Relaxed structures from a DFT study of the aqueous equilibrium [Fe(H2O)6]³⁺ + C6H4NO2⁻ ⇌ [Fe(C6H4NO2)(H2O)4]²⁺ + 2 H2O; ligand, in any protonation state: picolinate

They can include metastable forms and fragments. Learned potentials proposed many of the starting structures.

A dissolved species (6 C, 1 Fe, 14 H, 1 N and 7 O atoms, charge +2, sextet), relaxed in B3LYP-D4 in a continuum of water:
29
pbc="F F F"
Fe 1.11 -0.049 2.177
N -1.091 0.825 -1.825
C -1.698 1.385 -2.882
C -2.19 0.569 -3.895
C -2.037 -0.814 -3.784
C -1.398 -1.36 -2.663
C -0.925 -0.507 -1.679
C -0.224 -0.967 -0.422
O 0.135 -0.026 0.358
O -0.056 -2.184 -0.246
H -1.771 2.473 -2.886
H -2.684 1.022 -4.755
H -2.416 -1.473 -4.568
H -1.265 -2.435 -2.547
O 1.977 0.064 3.788
O 0.867 2.056 2.02
O 1.154 -2.126 2.082
O -0.837 -0.195 2.982
O 2.874 0.049 1.008
H -0.727 1.421 -1.073
H 2.259 0.907 4.178
H 0.699 2.387 1.121
H 1.589 2.6 2.379
H 2.04 -2.527 2.106
H 0.739 -2.376 1.204
H -0.963 0.191 3.865
H -1.556 0.152 2.426
H 2.768 0.425 0.117
H 3.624 0.515 1.414

A dissolved species (6 C, 1 Fe, 12 H, 1 N and 6 O atoms, charge +2, sextet), relaxed in B3LYP-D4 in a continuum of water:
26
pbc="F F F"
Fe 1.187 -0.552 -0.017
N -0.709 0.371 -0.034
C -0.975 1.676 -0.168
C -2.289 2.147 -0.156
C -3.334 1.236 -0.002
C -3.044 -0.126 0.135
C -1.712 -0.519 0.114
C -1.261 -1.95 0.251
O 0.039 -2.093 0.209
O -2.047 -2.877 0.385
H -0.122 2.347 -0.285
H -2.478 3.216 -0.266
H -4.371 1.58 0.01
H -3.828 -0.873 0.257
O 2.28 1.2 -0.078
O 1.399 -0.333 2.035
O 2.852 -1.778 -0.186
O 1.193 -0.52 -2.093
H 3.719 -1.405 0.05
H 2.28 1.708 -0.908
H 2.268 -0.077 2.391
H 2.035 -0.732 -2.533
H 0.822 0.252 -2.555
H 2.206 1.844 0.648
H 1.085 -1.081 2.572
H 2.806 -2.66 0.223

A dissolved species (6 C, 1 Fe, 12 H, 1 N and 6 O atoms, charge +2, sextet), relaxed in B3LYP-D4 in a continuum of water:
26
pbc="F F F"
Fe -0.576 1.502 1.752
N 1.182 -1.423 -1.705
C 1.411 -2.286 -2.703
C 0.332 -2.857 -3.373
C -0.964 -2.515 -2.986
C -1.164 -1.607 -1.937
C -0.059 -1.066 -1.301
C -0.131 -0.096 -0.167
O 0.917 0.325 0.369
O -1.275 0.287 0.244
H 2.454 -2.496 -2.94
H 0.519 -3.56 -4.185
H -1.824 -2.953 -3.497
H -2.163 -1.319 -1.611
O 0.997 2.319 2.84
O -0.258 3.041 0.377
O -2.088 2.168 2.505
O -0.377 -0.176 2.988
H 1.978 -1.004 -1.21
H 1.615 2.905 2.368
H 1.541 1.708 3.367
H 0.617 3.091 -0.045
H -0.474 3.941 0.676
H -2.068 2.765 3.271
H -0.621 -0.059 3.923
H 0.48 -0.636 2.981

A dissolved species (6 C, 1 Fe, 14 H, 1 N and 7 O atoms, charge +2, sextet), relaxed in B3LYP-D4 in a continuum of water:
29
pbc="F F F"
Fe -1.135 -0.174 0.375
N 0.922 0.185 -0.279
C 1.668 -0.569 -1.092
C 2.968 -0.19 -1.436
C 3.485 0.998 -0.919
C 2.69 1.78 -0.074
C 1.406 1.335 0.22
C 0.447 2.092 1.1
O -0.711 1.508 1.244
O 0.744 3.159 1.624
H 1.217 -1.488 -1.471
H 3.555 -0.825 -2.101
H 4.498 1.317 -1.172
H 3.05 2.717 0.35
O -1.407 -1.928 -0.71
O -2.272 -0.478 2.248
O 0.07 -1.512 1.609
O -3.227 0.188 -0.045
O -1.267 0.872 -1.583
H -2.16 1.026 -1.932
H -0.706 -2.603 -0.691
H -1.756 -0.27 3.045
H -3.787 0.066 0.74
H -0.416 -2.211 2.078
H -3.635 -0.337 -0.755
H -2.633 -1.369 2.391
H -0.751 0.509 -2.322
H -1.689 -1.843 -1.638
H 0.832 -1.954 1.199

A dissolved species (6 C, 1 Fe, 14 H, 1 N and 7 O atoms, charge +2, sextet), relaxed in B3LYP-D4 in a continuum of water:
29
pbc="F F F"
Fe 0.134 -1.11 -1.879
N 0.367 1.557 2.855
C -0.157 2.216 3.898
C -1.538 2.366 3.984
C -2.341 1.825 2.979
C -1.754 1.145 1.903
C -0.374 1.021 1.862
C 0.395 0.316 0.772
O -0.315 -0.163 -0.173
O 1.63 0.256 0.878
H 0.545 2.605 4.636
H -1.967 2.9 4.832
H -3.426 1.93 3.027
H -2.354 0.714 1.103
O -0.037 -2.974 -0.889
O 0.899 -2.133 -3.592
O -1.565 -1.118 -2.573
O 2.166 -1.243 -1.238
O 0.685 0.75 -2.743
H 1.385 1.442 2.788
H 0.795 -3.464 -0.772
H -0.667 -3.6 -1.284
H 0.442 -1.93 -4.426
H 1.849 -2.045 -3.781
H -1.775 -1.529 -3.427
H 2.222 -0.667 -0.427
H 2.845 -0.929 -1.857
H 0.273 0.95 -3.601
H 1.637 0.912 -2.857

A dissolved species (6 C, 1 Fe, 14 H, 1 N and 7 O atoms, charge +2, sextet), relaxed in B3LYP-D4 in a continuum of water:
29
pbc="F F F"
Fe -0.472 2.033 -1.267
N -0.328 -2.035 0.976
C -0.597 -3.226 1.53
C 0.398 -3.884 2.246
C 1.652 -3.283 2.368
C 1.894 -2.038 1.774
C 0.872 -1.421 1.07
C 1.001 -0.082 0.382
O -0.057 0.311 -0.21
O 2.087 0.516 0.44
H -1.604 -3.618 1.383
H 0.181 -4.852 2.697
H 2.447 -3.782 2.926
H 2.862 -1.544 1.852
O 0.123 0.9 -2.953
O 1.497 2.646 -0.98
O -0.968 3.507 -2.238
O -0.905 2.853 0.631
O -2.407 1.167 -1.389
H -1.057 -1.543 0.446
H 1.937 1.921 -0.445
H -0.345 1.099 -3.781
H 0.096 -0.066 -2.849
H 2.016 2.754 -1.795
H -1.828 3.59 -2.679
H -1.161 2.218 1.322
H -1.565 3.566 0.656
H -2.618 0.504 -0.709
H -3.153 1.79 -1.402

A dissolved species (6 C, 1 Fe, 14 H, 1 N and 7 O atoms, charge +2, sextet), relaxed in B3LYP-D4 in a continuum of water:
29
pbc="F F F"
Fe -1.541 -0.651 1.781
N 1.967 0.473 -1.055
C 3.148 0.807 -1.595
C 3.224 1.068 -2.959
C 2.064 0.975 -3.73
C 0.849 0.623 -3.128
C 0.823 0.372 -1.765
C -0.419 -0.012 -0.996
O -0.234 -0.185 0.253
O -1.49 -0.127 -1.612
H 4.001 0.856 -0.917
H 4.183 1.339 -3.4
H 2.1 1.176 -4.803
H -0.073 0.542 -3.703
O 0.21 -0.454 2.967
O -3.065 -0.809 0.376
O -2.599 -1.044 3.225
O -1.007 -2.646 1.342
O -1.861 1.443 1.877
H 1.903 0.281 -0.048
H -2.662 -0.544 -0.503
H 0.078 -0.11 3.867
H 0.924 0.078 2.574
H -3.832 -0.231 0.527
H -2.291 -0.975 4.143
H -0.136 -2.773 0.93
H -1.053 -3.272 2.085
H -1.15 1.996 1.51
H -2.06 1.803 2.758

A dissolved species (6 C, 1 Fe, 14 H, 1 N and 7 O atoms, charge +2, sextet), relaxed in B3LYP-D4 in a continuum of water:
29
pbc="F F F"
Fe 1.302 -1.198 1.282
N -1.667 1.531 -2.369
C -2.627 2.386 -2.749
C -3.383 3.036 -1.778
C -3.121 2.778 -0.432
C -2.11 1.875 -0.075
C -1.383 1.253 -1.078
C -0.268 0.264 -0.845
O -0.024 -0.002 0.377
O 0.312 -0.203 -1.838
H -2.761 2.527 -3.821
H -4.163 3.733 -2.085
H -3.702 3.277 0.346
H -1.883 1.652 0.966
O 0.014 -2.853 0.97
O 2.853 -2.522 1.922
O 0.762 -0.86 3.002
O 2.067 -1.777 -0.626
O 2.728 0.37 1.233
H 3.006 -1.598 -0.797
H 1.15 -1.312 3.769
H 2.776 -2.839 2.838
H 3.149 0.572 2.086
H -0.238 -3.341 1.772
H 1.544 -1.251 -1.29
H 2.984 -3.315 1.375
H 3.451 0.283 0.589
H -1.105 1.05 -3.081
H 0.336 -3.518 0.337

A dissolved species (6 C, 1 Fe, 12 H, 1 N and 6 O atoms, charge +2, sextet), relaxed in B3LYP-D4 in a continuum of water:
26
pbc="F F F"
Fe -0.521 -0.142 1.154
N 0.342 0.052 -0.748
C 1.572 0.496 -1.035
C 2.014 0.578 -2.357
C 1.154 0.189 -3.385
C -0.128 -0.274 -3.07
C -0.499 -0.327 -1.734
C -1.85 -0.8 -1.258
O -1.991 -0.755 0.04
O -2.717 -1.183 -2.031
H 2.202 0.786 -0.193
H 3.02 0.944 -2.565
H 1.478 0.245 -4.426
H -0.832 -0.589 -3.841
O -1.69 -0.464 2.817
O -1.091 1.86 1.103
O 1.122 0.515 2.219
O 0.296 -2.04 1.379
H -2.659 -0.454 2.728
H -1.471 -0.025 3.657
H -0.429 2.516 0.818
H -1.493 2.211 1.917
H 1.646 -0.095 2.765
H 1.12 1.383 2.659
H 0.176 -2.46 2.25
H 1.231 -2.165 1.138

A dissolved species (6 C, 1 Fe, 12 H, 1 N and 6 O atoms, charge +2, sextet), relaxed in B3LYP-D4 in a continuum of water:
26
pbc="F F F"
Fe -0.216 1.839 1.493
N -0.362 -2.027 -1.438
C -0.151 -3.038 -2.29
C 1.123 -3.229 -2.821
C 2.149 -2.361 -2.449
C 1.89 -1.315 -1.552
C 0.607 -1.165 -1.053
C 0.194 -0.093 -0.099
O -0.993 -0.018 0.288
O 1.066 0.742 0.309
H -1.009 -3.668 -2.526
H 1.294 -4.053 -3.514
H 3.154 -2.492 -2.855
H 2.67 -0.62 -1.241
O 0.848 3.136 2.186
O 0.009 0.446 3.036
O -0.856 2.896 -0.195
O -2.114 2.182 2.268
H -1.302 -1.885 -1.049
H 0.51 3.83 2.776
H 0.048 0.808 3.938
H -0.62 -0.296 3.063
H -0.973 3.855 -0.086
H -1.649 2.57 -0.655
H -2.51 1.484 2.819
H -2.805 2.473 1.649

A dissolved species (6 C, 1 Fe, 14 H, 1 N and 7 O atoms, charge +2, sextet), relaxed in B3LYP-D4 in a continuum of water:
29
pbc="F F F"
Fe -0.843 -0.631 -0.216
N 0.865 0.695 0.249
C 1.789 0.497 1.196
C 2.806 1.426 1.423
C 2.857 2.58 0.641
C 1.883 2.778 -0.342
C 0.899 1.809 -0.501
C -0.219 1.913 -1.499
O -1.055 0.921 -1.447
O -0.321 2.858 -2.275
H 1.713 -0.421 1.781
H 3.543 1.234 2.205
H 3.644 3.321 0.796
H 1.874 3.666 -0.975
O -0.982 -1.663 -2.072
O -1.739 -2.471 0.641
O 0.818 -1.97 -0.056
O -3.001 -0.366 -0.358
O -1.325 0.023 1.731
H -1.736 -3.259 0.073
H 0.623 -2.906 -0.234
H -0.982 -2.635 -2.053
H -2.18 -0.293 2.072
H -3.274 0.101 -1.165
H -3.506 -1.196 -0.33
H -1.335 -2.751 1.479
H -0.682 -0.104 2.449
H -1.737 -1.401 -2.626
H 1.603 -1.756 -0.588

A dissolved species with 12 outer waters (6 C, 1 Fe, 38 H, 1 N and 19 O atoms, charge +2, sextet), relaxed in B3LYP-D4 in a continuum of water:
65
pbc="F F F"
Fe -0.177 -1.243 -0.396
N 0.14 1.431 4.267
C -0.417 2.017 5.336
C -1.703 1.664 5.734
C -2.395 0.706 4.992
C -1.789 0.122 3.874
C -0.499 0.5 3.527
C 0.244 -0.085 2.35
O -0.462 -0.794 1.565
O 1.461 0.152 2.238
H 0.19 2.764 5.848
H -2.146 2.141 6.608
H -3.406 0.412 5.279
H -2.303 -0.625 3.271
O -0.405 -3.291 0.022
O 0.529 -1.693 -2.352
O -1.949 -1.051 -0.896
O 1.922 -1.505 0.159
O 0.277 0.743 -0.722
H 1.105 1.763 4.004
H 0.399 -3.721 0.421
H -0.612 -3.79 -0.805
H 0.006 -1.218 -3.057
H 1.474 -1.428 -2.473
H -2.331 -1.505 -1.679
H 2.051 -0.86 0.896
H 2.542 -1.27 -0.576
H -0.265 1.162 -1.456
H 1.215 1.003 -0.918
O -1.01 1.858 -2.745
H -1.135 1.086 -3.342
H -1.913 2.162 -2.469
O 1.911 -4.087 1.145
H 2.201 -3.201 0.833
H 2.443 -4.723 0.643
O 2.705 1.733 -1.41
H 2.281 2.482 -1.897
H 2.987 2.05 -0.524
O -0.789 -4.152 -2.542
H -0.47 -4.974 -2.945
H -0.108 -3.471 -2.724
O -1.091 -0.516 -4.15
H -0.879 -0.592 -5.093
H -1.832 -1.147 -3.981
O -2.807 -2.392 -3.191
H -2.244 -3.191 -3.071
H -3.697 -2.704 -3.41
O 1.19 3.531 -2.797
H 0.377 2.978 -2.88
H 1.46 3.729 -3.706
O -3.459 2.613 -1.83
H -3.518 2.022 -1.035
H -3.458 3.516 -1.477
O 3.285 2.078 1.306
H 2.671 1.345 1.518
H 4.171 1.692 1.397
O 2.498 2.81 3.921
H 2.887 2.676 3.029
H 3.196 2.55 4.542
O -3.439 0.854 0.251
H -4.302 0.473 0.469
H -2.918 0.109 -0.157
O 3.088 -0.814 -2.161
H 3.087 0.166 -2.017
H 3.937 -1.049 -2.564

A dissolved species with 12 outer waters (6 C, 1 Fe, 36 H, 1 N and 18 O atoms, charge +2, sextet), relaxed in B3LYP-D4 in a continuum of water:
62
pbc="F F F"
Fe -0.386 0.366 -0.286
N -2.35 1.206 -0.581
C -2.674 2.499 -0.67
C -4.004 2.905 -0.815
C -5.006 1.935 -0.86
C -4.656 0.585 -0.76
C -3.31 0.263 -0.625
C -2.795 -1.148 -0.51
O -1.505 -1.24 -0.507
O -3.551 -2.117 -0.413
H -1.854 3.217 -0.623
H -4.238 3.967 -0.89
H -6.053 2.225 -0.971
H -5.404 -0.208 -0.787
O 0.446 2.223 0.008
O -0.715 0.385 1.733
O 1.26 -0.809 -0.027
O 0.06 0.614 -2.26
H 1.981 -0.909 -0.714
H 1.094 2.512 -0.686
H -0.117 1.008 2.234
H 0.325 -0.186 -2.804
H 0.728 1.33 -2.432
H 0.814 2.374 0.923
H -0.743 -0.494 2.207
H 1.603 -1.061 0.879
O -0.705 -1.993 2.92
H -1.168 -2.677 2.36
H -1.083 -2.062 3.809
O 0.863 -1.497 -3.633
H 0.304 -2.299 -3.428
H 0.895 -1.418 -4.598
O 3.061 0.678 3.5
H 3.912 0.819 3.059
H 2.724 -0.179 3.144
O 1.014 2.204 2.588
H 0.777 2.927 3.218
H 1.816 1.743 2.945
O 4.192 1.288 -2.446
H 3.847 0.378 -2.279
H 4.825 1.456 -1.731
O -0.577 -3.63 -2.883
H -0.24 -3.699 -1.957
H -1.516 -3.405 -2.79
O 2.994 -1.147 -1.99
H 2.325 -1.363 -2.689
H 3.56 -1.93 -1.909
O 0.337 4.204 4.34
H -0.594 4.159 4.613
H 0.434 5.092 3.959
O -1.812 -3.817 1.257
H -2.474 -3.358 0.703
H -1.014 -3.859 0.682
O 1.945 -1.599 2.402
H 1.037 -1.848 2.707
H 2.467 -2.417 2.419
O 1.866 2.591 -2.22
H 2.779 2.199 -2.31
H 1.842 3.387 -2.773
O 0.455 -3.607 -0.342
H 1.269 -4.104 -0.17
H 0.694 -2.663 -0.239
